Relaxed surfaces of Mn3In2Cl8 (C2/m)

Miller indices refer to the conventional cell with roughly a = 15.4 Å, b = 7.4 Å, c = 6.4 Å, beta = 107.2°. A slab's termination, or an adsorbate's site, needn't be the most stable one. Unless it was free, the lattice is the bulk crystal's, which may come from another functional.

A (100) slab (32 Cl, 8 In and 12 Mn atoms), relaxed in r2SCAN+rVV10:
52
Lattice="6.4403 0 0 0.0157 14.8202 0 0 0 28.3493" pbc="T T F"
In 4.125 0 7.386
In 4.132 7.41 7.386
Cl 0.054 0.002 8.99
Cl 0.062 7.412 8.99
Cl 3.055 1.935 9.114
Cl 6.338 3.706 9.104
Cl 3.058 5.477 9.115
Cl 3.063 9.345 9.114
Cl 6.345 11.116 9.104
Cl 3.065 12.887 9.115
Mn 0.955 1.805 10.493
Mn 4.212 3.706 10.474
Mn 0.958 5.606 10.494
Mn 0.963 9.215 10.493
Mn 4.22 11.116 10.474
Mn 0.965 13.016 10.494
Cl 5.308 1.949 11.879
Cl 2.074 3.706 11.882
Cl 5.312 5.459 11.88
Cl 5.316 9.359 11.879
Cl 2.082 11.116 11.882
Cl 5.32 12.869 11.88
Cl 1.788 0 11.997
Cl 1.795 7.41 11.997
In 4.152 0.004 13.815
In 4.16 7.414 13.815
In 0.034 3.682 14.534
In 0.042 11.092 14.534
Cl 2.399 3.686 16.352
Cl 2.406 11.096 16.352
Cl 5.318 1.737 16.47
Cl 5.322 5.637 16.469
Cl 2.12 7.39 16.467
Cl 5.326 9.147 16.47
Cl 5.33 13.047 16.469
Cl 2.128 14.801 16.467
Mn 3.231 1.881 17.856
Mn 3.236 5.49 17.855
Mn 6.422 7.391 17.875
Mn 3.239 9.291 17.856
Mn 3.244 12.9 17.855
Mn 6.43 14.801 17.875
Cl 1.131 1.751 19.236
Cl 1.137 5.619 19.235
Cl 4.297 7.39 19.246
Cl 1.139 9.161 19.236
Cl 1.144 13.029 19.235
Cl 4.305 14.8 19.246
Cl 4.132 3.685 19.36
Cl 4.14 11.095 19.36
In 0.062 3.687 20.964
In 0.069 11.097 20.964

A (31-1) slab (48 Cl, 12 In and 18 Mn atoms), relaxed in r2SCAN+rVV10 with the first 26 atoms held:
78
Lattice="13.4404 0 0 0.8204 13.5122 0 0 0 24.9547" pbc="T T F"
Cl 2.178 2.807 11.037
Cl 13.568 5.905 11.049
Cl 9.309 9.563 11.037
Cl 7.258 12.662 11.049
Mn 13.26 3.482 11.549
Mn 6.95 10.239 11.549
Cl 10.811 3.895 11.9
Cl 4.502 10.651 11.9
Cl 12.636 0.993 12.044
Cl 6.326 7.749 12.044
In 9.377 6.461 12.404
In 3.067 13.217 12.404
Mn 10.184 1.545 12.477
Mn 3.874 8.301 12.477
In 4.681 3.386 12.551
In 11.811 10.142 12.551
Cl 7.732 2.098 12.911
Cl 1.422 8.854 12.911
Cl 3.246 5.952 13.054
Cl 10.377 12.708 13.054
Mn 0.798 6.364 13.406
Mn 7.928 13.12 13.406
Cl 4.749 0.284 13.918
Cl 0.489 3.941 13.906
Cl 11.879 7.04 13.918
Cl 7.62 10.697 13.906
Cl 5.262 6.246 7.316
Cl 12.393 13.002 7.316
Cl 7.321 3.045 7.441
Cl 2.781 3.831 7.354
Cl 1.011 9.801 7.441
Cl 9.911 10.588 7.354
Mn 5.166 3.911 8.095
Mn 12.296 10.667 8.095
In 7.3 0.143 8.316
In 0.99 6.899 8.316
In 9.856 3.863 8.688
In 3.546 10.619 8.688
Mn 2.192 2.046 8.777
Mn 9.323 8.802 8.777
Cl 4.621 1.541 8.971
Cl 12.952 2.768 9.032
Cl 8.409 6.619 8.956
Cl 11.751 8.297 8.971
Cl 6.642 9.524 9.032
Cl 2.099 13.375 8.956
Mn 12.235 0.375 9.463
Mn 5.925 7.131 9.463
Cl 9.806 1.092 9.996
Cl 3.496 7.848 9.996
Cl 5.765 4.766 10.323
Cl 12.895 11.522 10.323
Cl 8.293 5.081 14.632
Cl 1.983 11.837 14.632
Cl 10.562 1.999 14.958
Cl 4.252 8.755 14.958
Mn 8.132 2.715 15.491
Mn 1.822 9.471 15.491
Cl 7.415 0.323 15.923
Cl 1.105 7.079 15.923
Cl 2.306 1.55 15.984
Cl 5.648 3.228 15.999
Cl 9.437 8.306 15.984
Cl 12.779 9.984 15.999
Mn 4.735 1.045 16.178
Mn 11.865 7.801 16.178
In 4.202 5.984 16.267
In 11.332 12.74 16.267
In 13.068 2.948 16.639
In 6.758 9.704 16.639
Mn 8.892 5.936 16.859
Mn 2.582 12.692 16.859
Cl 13.047 0.046 17.513
Cl 6.737 6.802 17.513
Cl 8.795 3.601 17.639
Cl 11.277 6.015 17.6
Cl 2.485 10.357 17.639
Cl 4.967 12.771 17.6

A (021) slab (64 Cl, 16 In and 24 Mn atoms), relaxed in r2SCAN+rVV10 with the first 36 atoms held:
104
Lattice="9.2329 0 0 -0.8618 23.962 0 0 0 26.6669" pbc="T T F"
In 0.782 6.464 11.243
In 0.352 18.445 11.243
Mn 2.962 2.415 11.746
Mn 0.301 11.38 11.687
Mn 2.531 14.396 11.746
Mn -0.13 23.361 11.687
Mn 5.192 5.432 11.806
Mn 4.761 17.413 11.806
In 4.711 10.348 12.249
In 4.28 22.329 12.249
Cl 3.091 4.623 12.91
Cl 2.66 16.604 12.91
Cl 0.88 1.651 13.006
Cl 0.449 13.632 13.006
Cl 5.059 7.529 13.148
Cl 7.558 10.684 13.064
Cl 4.628 19.51 13.148
Cl 7.127 22.665 13.064
Cl 6.747 4.501 13.518
Cl 6.316 16.482 13.518
Cl 4.247 1.345 13.603
Cl 3.817 13.326 13.603
Cl 1.693 10.378 13.661
Cl 1.262 22.359 13.661
Cl 8.715 7.406 13.757
Cl 8.284 19.387 13.757
In 7.095 1.681 14.417
In 6.664 13.662 14.417
Mn 6.614 6.597 14.861
Mn 8.844 9.614 14.921
Mn 6.183 18.578 14.861
Mn 8.413 21.595 14.921
Mn 2.272 0.649 14.98
Mn 1.841 12.63 14.98
In 1.79 5.566 15.424
In 1.36 17.547 15.424
Cl 3.093 2.294 7.209
Cl 5.306 5.255 7.193
Cl 0.204 11.302 7.155
Cl 2.663 14.275 7.209
Cl 4.875 17.235 7.193
Cl -0.227 23.283 7.155
Cl 7.912 7.998 7.405
Cl 7.481 19.979 7.405
In 3.014 11.482 7.718
In 2.583 23.463 7.718
In 0.046 2.115 7.861
In -0.385 14.096 7.861
Mn 6.031 7.084 8.618
Mn 5.6 19.065 8.618
Mn 3.773 4.112 8.667
Mn 8.07 10.043 8.74
Mn 3.342 16.093 8.667
Mn 7.639 22.024 8.74
Cl 5.758 9.429 9.466
Cl 5.327 21.41 9.466
Cl 1.632 3.629 9.939
Cl 3.82 6.431 9.888
Cl 1.201 15.61 9.939
Cl 3.389 18.412 9.888
Cl 8.305 0.278 10.036
Cl 7.874 12.259 10.036
Cl 7.198 5.979 10.417
Cl 0.502 9.311 10.353
Cl 6.767 17.96 10.417
Cl 0.071 21.292 10.353
Cl 2.78 0.26 10.488
Cl 5.078 3.116 10.494
Cl 2.349 12.241 10.488
Cl 4.647 15.097 10.494
Cl 6.728 8.913 16.173
Cl -0.207 11.769 16.179
Cl 6.297 20.894 16.173
Cl -0.638 23.75 16.179
Cl 2.071 2.718 16.314
Cl 4.608 6.05 16.25
Cl 1.64 14.699 16.314
Cl 4.177 18.031 16.25
Cl 3.501 11.751 16.63
Cl 3.07 23.732 16.63
Cl 0.941 8.4 16.727
Cl 0.51 20.381 16.727
Cl 7.986 5.598 16.779
Cl 7.555 17.579 16.779
Cl 6.048 2.6 17.201
Cl 5.617 14.581 17.201
Mn 3.736 1.986 17.927
Mn 3.305 13.967 17.927
Mn 5.775 4.945 18.049
Mn 8.033 7.917 18
Mn 5.344 16.926 18.049
Mn 7.602 19.898 18
In 2.527 9.914 18.806
In 2.096 21.895 18.806
In 8.792 0.547 18.949
In 8.361 12.528 18.949
Cl 3.894 4.031 19.262
Cl 3.463 16.012 19.262
Cl 2.369 0.727 19.512
Cl 6.499 6.775 19.474
Cl 8.712 9.735 19.458
Cl 1.938 12.708 19.512
Cl 6.069 18.756 19.474
Cl 8.281 21.716 19.458

A (110) slab (16 Cl, 4 In and 6 Mn atoms), relaxed in r2SCAN+rVV10:
26
Lattice="6.4403 0 0 2.2541 8.2293 0 0 0 26.2241" pbc="T T F"
Cl 1.318 3.008 7.601
In 2.209 6.374 7.806
Cl 4.654 7.637 8.408
Mn 3.026 1.702 8.664
Cl 5.351 0.957 8.872
Cl 4.201 4.13 9.08
Mn 6.396 3.089 9.708
Cl 7.587 5.202 10.458
Cl 1.983 1.913 10.892
Mn 3.192 4.102 11.522
In 6.433 7.781 11.575
Cl 5.29 2.849 11.954
Cl 3.993 6.271 12.334
Cl 2.427 3.69 13.892
Cl 7.572 7.111 14.274
In 6.431 2.177 14.648
Mn 3.229 5.857 14.703
Cl 4.439 8.045 15.337
Cl 5.276 4.757 15.766
Mn 6.467 6.868 16.519
Cl 2.221 5.827 17.147
Cl 5.258 0.771 17.358
Mn 1.141 0.025 17.565
Cl 1.769 2.318 17.824
In 4.214 3.584 18.418
Cl 5.105 6.947 18.627

A (11-1) slab (48 Cl, 12 In and 18 Mn atoms), relaxed in r2SCAN+rVV10 with the first 26 atoms held:
78
Lattice="9.2329 0 0 2.531 15.734 0 0 0 28.2096" pbc="T T F"
Cl 5.044 4.963 12.004
Cl 10.926 12.83 12.004
Mn 5.192 7.555 12.303
Mn 11.074 15.422 12.303
Cl 8.41 2.149 12.685
Cl 5.059 10.016 12.685
Cl 2.833 2.282 13.291
Cl 8.715 10.149 13.291
Mn 2.962 4.772 13.465
Mn 8.844 12.639 13.465
Cl 3.091 7.261 13.639
Cl 8.973 15.128 13.639
Cl 6.747 7.394 14.245
Cl 3.396 15.261 14.245
Mn 0.732 1.988 14.627
Mn 6.614 9.855 14.627
Cl 0.88 4.58 14.926
Cl 6.762 12.447 14.926
In 5.141 1.271 15.559
Cl 4.247 4.541 15.595
In 1.79 9.138 15.559
Cl 10.129 12.408 15.595
Cl 7.989 1.906 16.169
In 7.095 5.177 16.205
Cl 4.638 9.773 16.169
In 3.744 13.044 16.205
Cl 1.981 0.489 7.215
Cl 7.863 8.356 7.215
Cl 2.176 4.966 7.751
Cl 8.058 12.833 7.751
Mn 2.003 2.666 8.15
Mn 7.885 10.533 8.15
Cl 5.742 5.454 8.328
Cl 2.391 13.321 8.328
Cl 8.898 2.378 8.699
Mn 6.012 7.794 8.719
Cl 5.547 10.245 8.699
Mn 2.661 15.661 8.719
Cl 3.927 2.599 9.579
Cl 9.809 10.466 9.579
Mn 3.692 5.098 9.708
Mn 9.574 12.965 9.708
Cl 3.812 7.629 10.087
Cl 9.693 15.496 10.087
In 7.964 4.384 10.665
In 4.613 12.251 10.665
Cl 7.209 7.709 10.821
Cl 3.858 15.576 10.821
Cl 1.695 4.957 11.286
Cl 7.577 12.824 11.286
In 4.245 0.298 11.467
In 10.127 8.165 11.467
Cl 2.113 1.851 16.814
Cl 7.995 9.718 16.814
Mn 2.247 4.378 17.14
Mn 8.129 12.245 17.14
Cl 1.921 6.864 17.33
Cl 7.803 14.731 17.33
Cl 5.73 7.012 18.249
Cl 11.612 14.879 18.249
Mn 9.297 1.641 18.385
Mn 5.946 9.508 18.385
Cl 9.405 4.119 18.551
Cl 6.054 11.986 18.551
Cl 3.682 4.46 19.178
Mn 3.393 6.937 19.225
Cl 9.564 12.327 19.178
Mn 9.275 14.804 19.225
Cl 7.125 1.475 19.639
Cl 3.774 9.342 19.639
Cl 1.784 1.197 20.223
Cl 7.666 9.064 20.223
In 8.062 6.213 20.436
In 4.711 14.08 20.436
Cl 1.579 7.011 20.887
Cl 7.461 14.878 20.887
In 4.37 2.073 21.067
In 10.252 9.94 21.067

A (132) slab (48 Cl, 12 In and 18 Mn atoms), relaxed in r2SCAN+rVV10 with the first 36 atoms held:
78
Lattice="11.9714 0 0 -5.3588 15.7151 0 0 0 28.001" pbc="T T F"
Cl 3.989 0.575 11.402
Cl 3.567 3.979 11.499
Mn 2.59 11.348 11.614
Cl 6.881 2.815 11.973
Cl 9.701 4.911 12.145
Cl 6.607 6.517 12.123
Cl -2.545 8.613 12.295
Mn 1.746 0.08 12.654
Cl 0.77 7.449 12.769
Cl 0.348 10.853 12.866
In 0.558 4.482 12.979
Mn 4.677 2.38 13.067
In 8.796 0.279 13.156
Cl 3.648 9.623 13.269
Cl 3.226 13.026 13.365
Mn 7.608 4.681 13.481
Cl 6.54 11.863 13.839
Cl -2.611 13.959 14.011
Cl 6.266 15.565 13.99
Cl 2.473 1.946 14.162
Mn 1.406 9.127 14.52
Cl 5.788 0.782 14.636
Cl 5.366 4.185 14.732
In 0.217 13.529 14.845
Mn 4.337 11.428 14.934
In 8.456 9.327 15.022
Cl 8.666 2.956 15.135
Cl 8.244 6.359 15.232
Mn 7.268 13.729 15.347
Cl -0.413 5.195 15.706
Cl 2.407 7.291 15.878
Cl -0.687 8.898 15.856
Cl 2.133 10.994 16.028
Mn 6.424 2.46 16.387
Cl 5.447 9.83 16.502
Cl 5.025 13.233 16.599
Cl 2.545 12.867 7.2
Cl 5.959 13.968 7.793
Cl 1.904 0.978 8.076
In 0.226 12.196 8.401
Cl 4.797 3.157 8.501
Cl 7.666 5.593 8.991
Mn 3.867 13.588 9.019
In 7.557 2.709 9.066
Mn -5.225 15.631 9.327
Cl -1.269 7.515 9.5
In 4.87 6.012 9.738
Mn 3.021 2.182 9.832
Cl 1.517 9.865 9.894
Cl 4.41 15.709 10.186
Cl 4.658 11.628 10.287
Cl 1.68 13.436 10.467
Mn 8.8 6.705 10.827
Cl -4.155 14.104 10.898
Cl 0.72 1.806 11.053
In 7.401 11.282 11.099
Mn -0.309 8.906 11.227
Mn 9.323 4.903 16.774
In 1.613 2.526 16.903
Cl -3.677 12.003 16.947
Cl -4.161 15.419 17.103
Mn 0.214 7.103 17.174
Cl 7.334 0.371 17.532
Cl 4.357 2.181 17.714
Cl -0.754 13.813 17.815
Cl 7.497 3.943 18.108
Mn 5.993 11.626 18.169
In 4.144 7.796 18.263
Cl -1.689 6.294 18.501
Mn -3.09 13.893 18.673
In 1.459 11.098 18.936
Mn 5.148 0.221 18.981
Cl 1.349 8.215 19.01
Cl 4.219 10.651 19.501
In 8.79 1.61 19.598
Cl 7.112 12.83 19.925
Cl -2.302 15.556 20.207
Cl 6.472 0.939 20.8

A (132) slab (80 Cl, 20 In and 30 Mn atoms), relaxed in r2SCAN+rVV10 with the first 36 atoms held:
130
Lattice="11.9714 0 0 -5.3588 15.7151 0 0 0 35.4666" pbc="T T F"
Cl 8.666 2.956 15.135
Cl 8.244 6.359 15.232
Mn 7.268 13.729 15.347
Cl -0.413 5.195 15.706
Cl 2.407 7.291 15.878
Cl -0.687 8.898 15.856
Cl 2.133 10.994 16.028
Mn 6.424 2.46 16.387
Cl 5.447 9.83 16.502
Cl 5.025 13.233 16.599
In 5.236 6.862 16.712
Mn 9.355 4.761 16.8
In 1.502 2.659 16.888
Cl -3.646 12.003 17.002
Cl -4.068 15.407 17.098
Mn 0.314 7.061 17.213
Cl -0.754 14.243 17.572
Cl 7.425 0.624 17.744
Cl 4.331 2.23 17.722
Cl 7.151 4.326 17.895
Mn 6.083 11.508 18.253
Cl 10.465 3.162 18.368
Cl -1.928 6.566 18.465
In 10.254 0.195 18.578
Mn -2.958 13.808 18.666
In 1.162 11.707 18.755
Cl 1.372 5.336 18.868
Cl 0.95 8.739 18.965
Mn 5.332 0.394 19.08
Cl 4.264 7.576 19.438
Cl 7.084 9.671 19.611
Cl 3.99 11.278 19.589
Cl 6.81 13.374 19.761
Mn -0.87 4.84 20.12
Cl -1.847 12.21 20.235
Cl -2.269 15.614 20.331
Cl 2.19 13.401 7.386
Cl 5.923 13.894 7.901
Cl 1.946 0.95 8.119
Cl 4.688 3.308 8.574
In -0.102 12.816 8.748
In 7.486 2.884 8.954
Cl 7.598 5.76 9.048
Mn 3.761 13.791 9.07
Mn -5.194 15.623 9.346
Cl -1.144 7.341 9.629
Mn 2.993 2.209 9.904
In 4.801 6.118 9.872
Cl 1.201 10.269 9.902
Cl 9.766 0.23 10.046
Cl 4.357 11.818 10.355
Cl 1.563 13.802 10.776
Mn 8.821 6.753 10.9
In 7.143 11.327 10.925
Cl -4.145 14.118 10.943
Cl 0.739 1.801 11.097
Mn -0.333 8.951 11.243
Cl 4.039 0.572 11.401
Cl 3.413 4.063 11.592
Cl 6.798 2.957 11.837
Mn 2.316 11.607 11.774
Cl -2.646 8.906 12.114
Cl 9.661 4.87 12.158
Cl 6.619 6.651 12.205
Mn 1.759 0.08 12.731
Cl 0.892 7.486 12.698
In 8.754 0.395 12.951
In 0.599 4.495 13.001
Cl 0.192 10.875 12.998
Mn 4.674 2.41 13.057
Cl 3.53 9.76 13.158
Mn 7.568 4.723 13.491
Cl 3.244 13.158 13.546
Cl 6.555 11.844 13.768
Cl 6.246 15.545 13.984
Cl -2.599 13.972 14.066
Cl 2.52 1.937 14.206
Mn 1.42 9.133 14.52
Cl 5.874 0.819 14.56
Cl 5.368 4.19 14.728
Mn 4.34 11.41 14.917
In 0.265 13.541 14.855
In 8.455 9.368 14.999
Mn 2.057 7.16 20.55
In -2.058 9.201 20.467
In 6.131 5.027 20.611
Cl 1.029 14.379 20.738
Cl 5.882 2.034 20.907
Mn 4.977 9.437 20.947
Cl 9.237 0.917 21.26
Cl 8.996 4.597 21.399
Cl 0.151 3.025 21.483
Cl -0.158 6.725 21.699
Cl 3.153 5.412 21.921
Mn -1.17 13.846 21.976
Cl 2.867 8.81 22.308
Mn 7.082 0.443 22.41
In 3.002 2.459 22.516
Cl 6.205 7.695 22.469
In 5.799 14.074 22.466
Mn 9.996 2.774 22.735
Cl 5.506 11.084 22.769
Cl -0.221 11.918 23.262
Cl -3.263 13.699 23.309
Cl -2.929 9.663 23.352
Cl -0.4 15.611 23.629
Mn 4.081 6.963 23.693
Cl 2.984 14.506 23.875
Cl 7.716 2.283 24.065
Mn 6.73 9.618 24.224
Cl 11.016 1.054 24.37
Cl -1.432 4.453 24.523
In -0.747 7.244 24.541
Mn -2.423 11.816 24.567
Cl 4.833 4.768 24.692
Cl 2.039 6.754 25.112
Cl 1.988 2.626 25.421
Mn 8.762 0.646 25.562
Cl 5.196 8.301 25.565
In 1.597 12.452 25.594
Cl 7.542 11.227 25.838
Mn -0.383 2.949 26.12
Mn 2.634 4.78 26.397
Cl -1.201 12.808 26.419
In -1.091 15.685 26.511
In 6.497 5.755 26.719
Cl 1.708 15.262 26.893
Cl 9.808 1.906 27.347
Cl 0.472 4.678 27.564
Cl 4.205 5.171 28.082

A (221) slab (64 Cl, 16 In and 24 Mn atoms), relaxed in r2SCAN+rVV10 with the first 32 atoms held:
104
Lattice="8.5325 0 0 -0.4071 29.7306 0 0 0 26.2429" pbc="T T F"
Mn 4.715 9.298 11.686
Mn 4.697 13.049 11.737
Mn 4.512 24.163 11.686
Mn 4.493 27.915 11.737
Mn 4.882 1.935 11.788
Mn 4.679 16.8 11.788
Cl 7.191 2.137 12.707
Cl 6.988 17.002 12.707
In 0.832 0.1 12.816
Cl 6.939 12.979 12.839
In 0.628 14.966 12.816
Cl 6.735 27.844 12.839
Cl 7.042 9.346 12.881
Cl 6.838 24.212 12.881
Cl 7.107 5.642 12.978
Cl 6.904 20.508 12.978
Cl 4.192 0.03 13.265
Cl 3.988 14.896 13.265
In 1.935 5.572 13.427
Cl 4.157 7.559 13.404
Cl 4.054 11.192 13.362
In 1.731 20.438 13.427
Cl 3.953 22.425 13.404
Cl 3.85 26.057 13.362
Cl 4.108 3.536 13.536
Cl 3.904 18.401 13.536
Mn 6.417 3.738 14.454
Mn 6.398 7.489 14.506
Mn 6.213 18.603 14.454
Mn 6.195 22.354 14.506
Mn 6.38 11.24 14.557
Mn 6.176 26.105 14.557
In 5.208 11.083 7.265
In 5.004 25.949 7.265
Cl 3.285 1.826 7.419
Cl 3.818 5.597 7.389
Cl 3.085 9.187 7.441
Cl 3.141 13.013 7.449
Cl 3.081 16.691 7.419
Cl 3.615 20.462 7.389
Cl 2.881 24.052 7.441
Cl 2.937 27.878 7.449
Mn 3.428 3.733 8.884
Mn 3.224 18.599 8.884
Mn 3.374 0.008 9.013
Mn 3.361 7.35 9.031
In 1.295 11 8.966
Mn 3.17 14.874 9.013
Mn 3.158 22.216 9.031
In 1.091 25.865 8.966
Cl 5.583 7.731 9.928
Cl 5.38 22.597 9.928
Cl 5.569 3.559 9.994
Cl 5.366 18.424 9.994
Cl 5.577 0.019 10.094
In 7.567 5.617 10.093
Cl 5.252 11.206 10.136
Cl 5.374 14.885 10.094
In 7.364 20.482 10.093
Cl 5.048 26.071 10.136
Cl 2.387 5.446 10.342
Cl 2.184 20.311 10.342
Cl 2.602 1.909 10.642
Cl 2.398 16.774 10.642
Cl 2.326 13.223 10.72
Cl 2.122 28.089 10.72
Cl 2.393 8.937 10.769
Cl 2.189 23.802 10.769
Cl 0.237 7.315 15.523
Cl 0.17 11.601 15.474
Cl 0.034 22.18 15.523
Cl -0.033 26.467 15.474
Cl 0.165 3.764 15.6
Cl -0.039 18.629 15.6
Cl 0.379 0.227 15.901
Cl 0.176 15.092 15.901
In 3.731 0.056 16.15
Cl 5.722 5.653 16.149
Cl 5.844 9.332 16.107
In 3.528 14.921 16.15
Cl 5.518 20.519 16.149
Cl 5.64 24.197 16.107
Cl 5.73 2.114 16.249
Cl 5.526 16.979 16.249
Cl 5.512 12.807 16.315
Cl 5.309 27.672 16.315
Mn 7.925 5.664 17.23
Mn 7.734 13.188 17.212
Mn 7.722 20.53 17.23
Mn 7.531 28.053 17.212
In 1.268 9.538 17.277
In 1.064 24.403 17.277
Mn 7.871 1.939 17.359
Mn 7.667 16.805 17.359
Cl 8.014 3.847 18.824
Cl 7.954 7.525 18.794
Cl 8.011 11.351 18.801
Cl 7.811 18.712 18.824
Cl 7.751 22.39 18.794
Cl 7.807 26.217 18.801
Cl 7.481 0.076 18.854
Cl 7.277 14.941 18.854
In 5.887 9.455 18.978
In 5.684 24.32 18.978

A (10-1) slab (64 Cl, 16 In and 24 Mn atoms), relaxed in r2SCAN+rVV10 with the first 36 atoms held:
104
Lattice="14.8202 0 0 -7.3743 14.8405 0 0 0 26.5136" pbc="T T F"
In 0.012 11.972 11.237
In 7.422 11.972 11.237
Mn 1.912 1.25 11.661
Mn 5.477 1.255 11.659
Mn 9.322 1.25 11.661
Mn 12.888 1.255 11.659
Mn -3.697 8.673 11.66
Mn 3.713 8.673 11.66
In 0.004 5.374 12.084
In 7.414 5.374 12.084
Cl -3.677 14.683 12.685
Cl 3.733 14.683 12.685
Cl 7.399 0.006 12.92
Cl 14.809 0.006 12.92
Cl -1.942 7.457 12.958
Cl 1.944 7.467 12.95
Cl 5.468 7.457 12.958
Cl 9.354 7.467 12.95
Cl 1.755 2.876 13.563
Cl 5.641 2.887 13.556
Cl 9.165 2.876 13.563
Cl 13.051 2.887 13.556
Cl -3.7 10.337 13.593
Cl 3.711 10.337 13.593
Cl 0.002 10.501 13.829
Cl 7.412 10.501 13.829
In 3.695 4.969 14.43
In 11.105 4.969 14.43
Mn -0.014 1.67 14.853
Mn 7.396 1.67 14.853
Mn -1.778 9.088 14.854
Mn 1.787 9.093 14.852
Mn 5.632 9.088 14.854
Mn 9.197 9.093 14.852
In -3.687 13.212 15.277
In 3.723 13.212 15.277
Cl 1.798 1.808 7.13
Cl 5.593 1.808 7.129
Cl 9.208 1.808 7.13
Cl 13.003 1.808 7.129
Cl -3.691 8.483 7.097
Cl 3.719 8.483 7.097
Cl 0.013 9.205 7.28
Cl 7.423 9.205 7.28
In -3.681 14.385 7.472
In 3.729 14.385 7.472
In 3.695 3.866 7.894
In 11.105 3.866 7.894
Mn -0.01 1.053 8.556
Mn 7.4 1.053 8.556
Mn -1.785 8.204 8.577
Mn 1.812 8.203 8.577
Mn 5.625 8.204 8.577
Mn 9.222 8.203 8.577
Cl 0.013 6.583 9.277
Cl 7.424 6.583 9.277
Cl -5.665 14.47 9.74
Cl -1.699 14.473 9.739
Cl 1.745 14.47 9.74
Cl 5.711 14.473 9.739
Cl 3.714 6.837 9.935
Cl 11.124 6.837 9.935
Cl -1.937 9.865 10.334
Cl 1.965 9.872 10.326
Cl 5.473 9.865 10.334
Cl 9.375 9.872 10.326
Cl -0.009 2.584 10.451
Cl 3.693 2.629 10.545
Cl 7.401 2.584 10.451
Cl 11.103 2.629 10.545
Cl 0.006 7.714 15.969
Cl 7.416 7.714 15.969
Cl -3.702 7.759 16.062
Cl 3.708 7.759 16.062
Cl 1.734 0.471 16.188
Cl 5.636 0.478 16.18
Cl 9.144 0.471 16.188
Cl 13.047 0.478 16.18
Cl -0.015 3.506 16.578
Cl 7.396 3.506 16.578
Cl -1.976 10.71 16.775
Cl 1.99 10.714 16.774
Cl 5.434 10.71 16.775
Cl 9.4 10.714 16.774
Cl 3.686 3.76 17.237
Cl 11.096 3.76 17.237
Mn 1.887 2.14 17.937
Mn 5.484 2.139 17.937
Mn 9.297 2.14 17.937
Mn 12.895 2.139 17.937
Mn -3.701 9.29 17.957
Mn 3.71 9.29 17.957
In 0.004 6.477 18.619
In 7.414 6.477 18.619
In 0.006 10.799 19.042
In 7.416 10.799 19.042
Cl 3.686 1.138 19.234
Cl 11.096 1.138 19.234
Cl -0.02 1.86 19.417
Cl 7.39 1.86 19.417
Cl -1.894 8.535 19.385
Cl 1.901 8.535 19.384
Cl 5.517 8.535 19.385
Cl 9.312 8.535 19.384

A (111) slab (48 Cl, 12 In and 18 Mn atoms), relaxed in r2SCAN+rVV10 with the first 30 atoms held:
78
Lattice="8.5325 0 0 2.9956 19.4158 0 0 0 26.9924" pbc="T T F"
Cl 7.456 4.478 11.344
Cl 8.954 14.186 11.344
Cl 1.912 2.572 11.409
Cl 3.41 12.28 11.409
Cl 7.559 1.009 12.42
Cl 9.057 10.717 12.42
Mn 1.25 4.865 12.476
Mn 2.748 14.573 12.476
Cl 3.475 8.758 12.558
Cl 4.973 18.466 12.558
In 6.835 8.819 13.009
In 8.333 18.527 13.009
Cl 3.559 5.32 13.298
Cl 5.057 15.028 13.298
Mn 1.269 1.255 13.496
Mn 2.766 10.963 13.496
Cl 9.008 6.898 13.694
Cl 10.506 16.606 13.694
In 5.732 3.399 13.983
In 7.23 13.107 13.983
Cl 0.56 3.461 14.434
Cl 2.057 13.169 14.434
Mn 2.785 7.353 14.517
Mn 4.283 17.061 14.517
Cl 3.51 1.502 14.572
Cl 5.008 11.21 14.572
Cl 5.111 7.74 15.648
Cl 2.123 9.646 15.583
Cl 6.609 17.448 15.648
Cl 3.621 19.354 15.583
Cl 8.41 7.344 7.287
Cl 9.908 17.052 7.287
Cl 8.594 3.542 8.214
Cl 10.092 13.25 8.214
Cl 5.454 5.377 8.557
Cl 6.952 15.085 8.557
In 3.166 3.525 8.695
In 4.664 13.233 8.695
Mn 8.388 9.142 8.787
Mn 9.886 18.85 8.787
Cl 0.537 0.241 9.144
Mn 7.824 5.672 9.061
Cl 2.034 9.949 9.144
Mn 9.321 15.38 9.061
Cl 5.809 1.479 9.318
Cl 7.307 11.187 9.318
In 4.129 7.745 9.736
In 5.627 17.453 9.736
Cl 1.855 5.871 10.183
Cl 3.353 15.579 10.183
Mn 8.034 2.245 10.266
Mn 9.532 11.953 10.266
Cl 7.397 7.746 10.458
Cl 8.895 17.454 10.458
Cl 5.17 4.472 16.535
Cl 6.668 14.18 16.535
Mn 3.036 0.265 16.727
Mn 4.534 9.973 16.727
Cl 2.18 6.347 16.809
Cl 3.678 16.055 16.809
In 8.439 4.473 17.256
In 9.936 14.181 17.256
Cl 5.261 1.031 17.674
Cl 6.759 10.739 17.674
Cl 2.001 2.269 17.848
Cl 3.499 11.977 17.848
Mn 4.744 6.546 17.932
Mn 6.242 16.254 17.932
Mn 4.18 3.076 18.205
Mn 5.678 12.784 18.205
In 9.401 8.693 18.298
In 10.899 18.401 18.298
Cl 7.114 6.841 18.435
Cl 8.611 16.549 18.435
Cl 3.973 8.676 18.778
Cl 5.471 18.384 18.778
Cl 4.158 4.874 19.705
Cl 5.656 14.582 19.705
